Relaxed surfaces of Ru4AlSi3 (Im-3m)

Miller indices refer to the conventional cell with roughly a = 5.8 Å. A slab's termination, or an adsorbate's site, needn't be the most stable one. Unless it was free, the lattice is the bulk crystal's, which may come from another functional.

A (110) slab (3 Al, 12 Ru and 9 Si atoms), relaxed in r2SCAN with the first 8 atoms held:
24
Lattice="5.0577 0 0 -1.6859 4.7684 0 0 0 24.7439" pbc="T T F"
Al 0 0 11.34
Ru 2.529 0 11.34
Ru -0.843 2.384 11.34
Si 1.686 2.384 11.34
Ru 0.843 1.192 13.404
Si 3.372 1.192 13.404
Si 0 3.576 13.404
Ru 2.529 3.576 13.404
Al 1.686 2.384 7.107
Si 0 0 7.228
Ru 2.529 0 7.297
Ru -0.843 2.384 7.297
Si 3.385 1.183 9.245
Si -0.013 3.585 9.245
Ru 0.853 1.206 9.318
Ru 2.519 3.562 9.318
Ru 2.529 0 15.428
Ru -0.843 2.384 15.428
Si 0 0 15.516
Al 1.686 2.384 15.501
Ru 0.819 1.159 17.505
Si 3.326 1.224 17.508
Si 0.046 3.544 17.508
Ru 2.553 3.61 17.505

A (211) slab (5 Al, 20 Ru and 15 Si atoms), relaxed in r2SCAN:
40
Lattice="5.0577 0 0 0 8.2591 0 0 0 26.3411" pbc="T T F"
Ru 2.613 2.17 7.345
Si 0.014 2.022 7.368
Al 3.362 8.243 8.305
Ru 0.812 4.087 8.436
Ru 0.834 0.054 8.507
Si 3.388 4.133 8.471
Si 1.656 6.18 9.533
Si 1.668 2.084 9.57
Ru 4.209 6.193 9.551
Ru 4.156 2.044 9.722
Al 5.042 4.133 10.783
Ru 2.505 4.191 10.81
Si 0.006 8.249 10.793
Ru 2.533 8.191 10.802
Ru 0.908 2.064 11.943
Si 3.376 6.199 11.911
Si 3.361 2.052 12.018
Ru 0.776 6.187 12.044
Ru 4.215 0.055 13.171
Si 1.686 4.125 13.171
Ru 4.215 4.061 13.171
Al 1.686 8.252 13.171
Si 0.01 2.052 14.323
Ru 2.595 6.187 14.298
Ru 2.464 2.064 14.398
Si 5.053 6.199 14.43
Ru 0.866 4.191 15.531
Ru 0.839 8.191 15.539
Si 3.365 8.249 15.549
Al 3.387 4.133 15.558
Ru 4.274 2.044 16.619
Si 1.704 2.084 16.771
Si 1.716 6.18 16.808
Ru 4.221 6.193 16.79
Ru 2.537 0.054 17.834
Ru 2.56 4.087 17.905
Si 5.041 4.133 17.87
Al 0.01 8.243 18.036
Si 3.358 2.022 18.973
Ru 0.759 2.17 18.996

A (321) slab (7 Al, 28 Ru and 21 Si atoms), relaxed in r2SCAN with the first 24 atoms held:
56
Lattice="5.0577 0 0 -1.6859 12.6161 0 0 0 26.1262" pbc="T T F"
Si 1.686 0.901 11.112
Ru 4.215 0.901 11.112
Ru 0.843 7.209 11.112
Al 3.372 7.209 11.112
Si 1.686 4.956 11.892
Ru 4.215 4.956 11.892
Ru 0.843 11.264 11.892
Si 3.372 11.264 11.892
Al 0 2.703 12.673
Ru 2.529 2.703 12.673
Ru -0.843 9.011 12.673
Si 1.686 9.011 12.673
Ru 0.843 0.451 13.453
Si 3.372 0.451 13.453
Si 0 6.759 13.453
Ru 2.529 6.759 13.453
Ru 0.843 4.506 14.234
Si 3.372 4.506 14.234
Al 0 10.814 14.234
Ru 2.529 10.814 14.234
Si 1.686 2.253 15.014
Ru 4.215 2.253 15.014
Ru 0.843 8.561 15.014
Si 3.372 8.561 15.014
Ru 2.709 12.144 7.315
Si 0.165 12.073 7.389
Si 3.334 9.944 8.031
Ru 0.838 9.845 8.06
Si -0.095 1.306 8.793
Ru 2.444 1.358 8.835
Si 1.748 7.613 8.811
Ru -0.819 7.697 8.792
Al 1.7 11.709 9.544
Ru 2.482 5.366 9.604
Si -0.054 5.45 9.559
Ru -0.827 11.679 9.649
Ru 0.791 3.167 10.233
Si 3.37 3.156 10.303
Si -0.003 9.429 10.312
Ru 2.516 9.463 10.383
Ru 2.561 0.023 15.732
Si 0.015 0.027 15.814
Ru -0.834 6.311 15.802
Al 1.674 6.291 15.936
Ru 2.548 4.022 16.488
Ru -0.855 10.416 16.496
Si 0.008 4.04 16.57
Si 1.668 10.383 16.567
Ru 0.855 1.771 17.278
Si 0.037 8.148 17.319
Ru 2.593 8.198 17.286
Al 3.385 1.847 17.451
Ru 2.509 12.161 18.049
Si -0.009 12.16 18.095
Ru 0.755 9.946 18.759
Al 3.303 9.973 18.908

A (310) slab (6 Al, 24 Ru and 18 Si atoms), relaxed in r2SCAN with the first 24 atoms held:
48
Lattice="5.8401 0 0 -2.9201 9.234 0 0 0 26.4242" pbc="T T F"
Ru 1.46 0 10.904
Ru 4.38 0 10.904
Si 0 4.617 10.904
Si 2.92 4.617 10.904
Ru 1.46 2.77 11.827
Ru 4.38 2.77 11.827
Si 0 7.387 11.827
Al 2.92 7.387 11.827
Si 0 0.923 12.75
Si 2.92 0.923 12.75
Ru -1.46 5.54 12.75
Ru 1.46 5.54 12.75
Al 0 3.694 13.674
Si 2.92 3.694 13.674
Ru -1.46 8.311 13.674
Ru 1.46 8.311 13.674
Ru 1.46 1.847 14.597
Ru 4.38 1.847 14.597
Si 0 6.464 14.597
Si 2.92 6.464 14.597
Si 0 0 15.521
Al 2.92 0 15.521
Ru -1.46 4.617 15.521
Ru 1.46 4.617 15.521
Si 2.92 2.561 7.571
Ru 1.394 0.798 8.202
Ru 4.445 0.798 8.202
Al 0 5.437 8.252
Si 0 8.366 9.04
Ru 1.476 3.67 9.122
Ru 4.363 3.67 9.122
Si 2.92 8.225 9.161
Si 0 1.886 9.846
Al 2.92 1.779 9.991
Ru -1.434 6.489 9.98
Ru 1.433 6.489 9.98
Ru -1.466 7.346 16.42
Ru 1.467 7.346 16.42
Si 0 2.728 16.473
Si 2.92 2.86 16.46
Ru 1.451 0.982 17.333
Ru 4.389 0.982 17.333
Si 0 5.603 17.305
Al 2.92 5.542 17.513
Si 2.92 8.464 17.954
Ru 1.36 3.711 18.189
Ru 4.48 3.711 18.189
Si 2.92 2.044 18.892
